Relaxed surfaces of PtCr2O6 (P42/mnm)

Miller indices refer to the conventional cell with roughly a = 4.4 Å, c = 9.0 Å. A slab's termination, or an adsorbate's site, needn't be the most stable one. Unless it was free, the lattice is the bulk crystal's, which may come from another functional.

A (110) slab with O added as an adsorbate (12 Cr, 37 O and 6 Pt atoms, net moment 18 μB), relaxed in RPBE with the first 33 atoms held:
55
Lattice="6.4131 0 0 0 9.0938 0 0 0 23.2342" pbc="T T F"
O 0 2.944 5.913
O 0 6.15 5.913
O 0 0 6.016
Pt 3.207 0 6.943
O 1.985 1.61 6.944
O 4.428 1.61 6.944
O 1.985 7.483 6.944
O 4.428 7.483 6.944
Cr 0 1.536 6.977
Cr 0 7.558 6.977
O 2.026 4.547 7.071
O 4.387 4.547 7.071
Pt 0 4.547 7.153
Cr 3.207 3.021 7.302
Cr 3.207 6.072 7.302
O 0 0 8.343
O 0 2.929 8.403
O 0 6.165 8.403
O 3.207 2.96 9.092
O 3.207 6.133 9.092
O 3.207 0 9.192
Pt 0 0 10.367
Cr 3.207 1.412 10.367
O 1.286 1.554 10.367
O 5.127 1.554 10.367
Cr 0 3.021 10.367
O 1.199 4.547 10.367
Pt 3.207 4.547 10.367
O 5.214 4.547 10.367
Cr 0 6.073 10.367
O 1.286 7.539 10.367
O 5.127 7.539 10.367
Cr 3.207 7.682 10.367
O 3.207 0.005 11.542
O 3.206 6.178 11.545
O 3.206 2.976 11.643
O 0.001 6.16 12.314
O 0.001 2.926 12.351
O 0.001 9.083 12.39
Cr 3.206 3.112 13.406
Pt 0 4.591 13.584
Cr 0.001 7.586 13.621
Pt 3.207 0.068 13.737
O 2.026 4.586 13.66
O 4.388 4.586 13.659
O 1.98 7.551 13.749
O 4.435 7.552 13.749
O 1.99 1.691 13.787
O 4.423 1.692 13.787
Cr 0 1.619 13.853
Cr 3.208 6.136 14.097
O 0 0.188 14.735
O 0 6.212 14.777
O 0 3.021 14.873
O 3.208 6.059 15.661

A (110) slab with OH added as an adsorbate (12 Cr, 1 H, 37 O and 6 Pt atoms, net moment 21 μB), relaxed in RPBE with the first 33 atoms held:
56
Lattice="6.4131 0 0 0 9.0938 0 0 0 23.2342" pbc="T T F"
O 0 2.944 5.913
O 0 6.15 5.913
O 0 0 6.016
Pt 3.207 0 6.943
O 1.985 1.61 6.944
O 4.428 1.61 6.944
O 1.985 7.483 6.944
O 4.428 7.483 6.944
Cr 0 1.536 6.977
Cr 0 7.558 6.977
O 2.026 4.547 7.071
O 4.387 4.547 7.071
Pt 0 4.547 7.153
Cr 3.207 3.021 7.302
Cr 3.207 6.072 7.302
O 0 0 8.343
O 0 2.929 8.403
O 0 6.165 8.403
O 3.207 2.96 9.092
O 3.207 6.133 9.092
O 3.207 0 9.192
Pt 0 0 10.367
Cr 3.207 1.412 10.367
O 1.286 1.554 10.367
O 5.127 1.554 10.367
Cr 0 3.021 10.367
O 1.199 4.547 10.367
Pt 3.207 4.547 10.367
O 5.214 4.547 10.367
Cr 0 6.073 10.367
O 1.286 7.539 10.367
O 5.127 7.539 10.367
Cr 3.207 7.682 10.367
O 3.211 0 11.619
O 3.206 2.969 11.626
O 3.206 6.125 11.625
O 0.001 2.936 12.316
O 0.001 6.158 12.315
O 0.001 0 12.381
Cr 3.206 3.029 13.413
Cr 3.206 6.065 13.413
Pt 0 4.547 13.569
O 2.023 4.548 13.648
O 4.389 4.547 13.648
Pt 3.205 0 13.715
Cr 6.398 1.529 13.729
O 1.979 1.611 13.719
O 4.439 1.609 13.701
O 1.978 7.484 13.712
O 4.441 7.484 13.702
Cr 6.4 7.564 13.73
O 0.012 0 14.705
O 0.007 2.932 14.798
O 0.007 6.162 14.798
O 3.265 9.083 15.69
H 2.338 0.064 15.984

A (110) slab (12 Cr, 36 O and 6 Pt atoms, net moment 20 μB), relaxed in RPBE with the first 33 atoms held:
54
Lattice="6.4131 0 0 0 9.0938 0 0 0 23.2342" pbc="T T F"
O 0 2.944 5.913
O 0 6.15 5.913
O 0 0 6.016
Pt 3.207 0 6.943
O 1.985 1.61 6.944
O 4.428 1.61 6.944
O 1.985 7.483 6.944
O 4.428 7.483 6.944
Cr 0 1.536 6.977
Cr 0 7.558 6.977
O 2.026 4.547 7.071
O 4.387 4.547 7.071
Pt 0 4.547 7.153
Cr 3.207 3.021 7.302
Cr 3.207 6.072 7.302
O 0 0 8.343
O 0 2.929 8.403
O 0 6.165 8.403
O 3.207 2.96 9.092
O 3.207 6.133 9.092
O 3.207 0 9.192
Pt 0 0 10.367
Cr 3.207 1.412 10.367
O 1.286 1.554 10.367
O 5.127 1.554 10.367
Cr 0 3.021 10.367
O 1.199 4.547 10.367
Pt 3.207 4.547 10.367
O 5.214 4.547 10.367
Cr 0 6.073 10.367
O 1.286 7.539 10.367
O 5.127 7.539 10.367
Cr 3.207 7.682 10.367
O 3.206 0 11.543
O 3.207 2.96 11.642
O 3.206 6.133 11.642
O 0 2.93 12.331
O 0 6.164 12.331
O 0 0 12.392
Cr 3.205 3.022 13.432
Cr 3.205 6.072 13.432
Pt 6.412 4.547 13.582
O 2.025 4.547 13.665
O 4.386 4.547 13.666
Pt 3.206 0 13.788
Cr 6.412 1.535 13.756
O 1.984 1.61 13.79
O 4.428 1.61 13.789
O 1.984 7.483 13.79
O 4.428 7.483 13.789
Cr 6.412 7.558 13.758
O 6.412 9.093 14.72
O 6.412 2.943 14.821
O 0 6.15 14.822

A (110) slab with OH added as an adsorbate (12 Cr, 1 H, 37 O and 6 Pt atoms, net moment 21 μB), relaxed in RPBE with the first 33 atoms held:
56
Lattice="6.4131 0 0 0 9.0938 0 0 0 23.2342" pbc="T T F"
O 0 2.944 5.913
O 0 6.15 5.913
O 0 0 6.016
Pt 3.207 0 6.943
O 1.985 1.61 6.944
O 4.428 1.61 6.944
O 1.985 7.483 6.944
O 4.428 7.483 6.944
Cr 0 1.536 6.977
Cr 0 7.558 6.977
O 2.026 4.547 7.071
O 4.387 4.547 7.071
Pt 0 4.547 7.153
Cr 3.207 3.021 7.302
Cr 3.207 6.072 7.302
O 0 0 8.343
O 0 2.929 8.403
O 0 6.165 8.403
O 3.207 2.96 9.092
O 3.207 6.133 9.092
O 3.207 0 9.192
Pt 0 0 10.367
Cr 3.207 1.412 10.367
O 1.286 1.554 10.367
O 5.127 1.554 10.367
Cr 0 3.021 10.367
O 1.199 4.547 10.367
Pt 3.207 4.547 10.367
O 5.214 4.547 10.367
Cr 0 6.073 10.367
O 1.286 7.539 10.367
O 5.127 7.539 10.367
Cr 3.207 7.682 10.367
O 3.209 0.005 11.623
O 3.207 2.972 11.627
O 3.202 6.128 11.623
O 0.001 2.919 12.318
O 0.002 6.141 12.315
O 0.002 9.088 12.389
Cr 3.207 3.039 13.413
Cr 3.207 6.073 13.41
Pt 0.001 4.554 13.568
O 2.024 4.554 13.65
O 4.39 4.554 13.647
Pt 3.205 0.014 13.712
O 1.976 1.627 13.717
O 4.439 1.632 13.727
O 1.977 7.495 13.735
O 4.435 7.497 13.69
Cr 6.398 7.554 13.654
Cr 6.411 1.53 13.803
O 0.003 0.107 14.73
O 0.005 2.951 14.806
O 0 6.169 14.788
O 3.248 0.068 15.685
H 2.528 8.575 15.984

A (110) slab (12 Cr, 36 O and 6 Pt atoms, net moment 20 μB), relaxed in RPBE with the first 33 atoms held:
54
Lattice="6.4131 0 0 0 9.0938 0 0 0 23.2342" pbc="T T F"
O 0 2.944 5.913
O 0 6.15 5.913
O 0 0 6.016
Pt 3.207 0 6.943
O 1.985 1.61 6.944
O 4.428 1.61 6.944
O 1.985 7.483 6.944
O 4.428 7.483 6.944
Cr 0 1.536 6.977
Cr 0 7.558 6.977
O 2.026 4.547 7.071
O 4.387 4.547 7.071
Pt 0 4.547 7.153
Cr 3.207 3.021 7.302
Cr 3.207 6.072 7.302
O 0 0 8.343
O 0 2.929 8.403
O 0 6.165 8.403
O 3.207 2.96 9.092
O 3.207 6.133 9.092
O 3.207 0 9.192
Pt 0 0 10.367
Cr 3.207 1.412 10.367
O 1.286 1.554 10.367
O 5.127 1.554 10.367
Cr 0 3.021 10.367
O 1.199 4.547 10.367
Pt 3.207 4.547 10.367
O 5.214 4.547 10.367
Cr 0 6.073 10.367
O 1.286 7.539 10.367
O 5.127 7.539 10.367
Cr 3.207 7.682 10.367
O 3.206 0.004 11.543
O 3.207 2.965 11.648
O 3.207 6.137 11.64
O 6.412 2.914 12.343
O 6.412 6.149 12.325
O 6.412 9.084 12.401
Cr 3.207 3.047 13.437
Cr 3.206 6.099 13.428
Pt 6.411 4.566 13.584
O 2.025 4.568 13.667
O 4.385 4.568 13.669
Cr 0 7.565 13.668
Pt 3.205 0.029 13.792
Cr 0 1.56 13.841
O 1.985 1.643 13.819
O 4.425 1.643 13.82
O 1.984 7.509 13.771
O 4.426 7.509 13.774
O 0 0.126 14.752
O 6.412 2.98 14.844
O -0.001 6.176 14.803
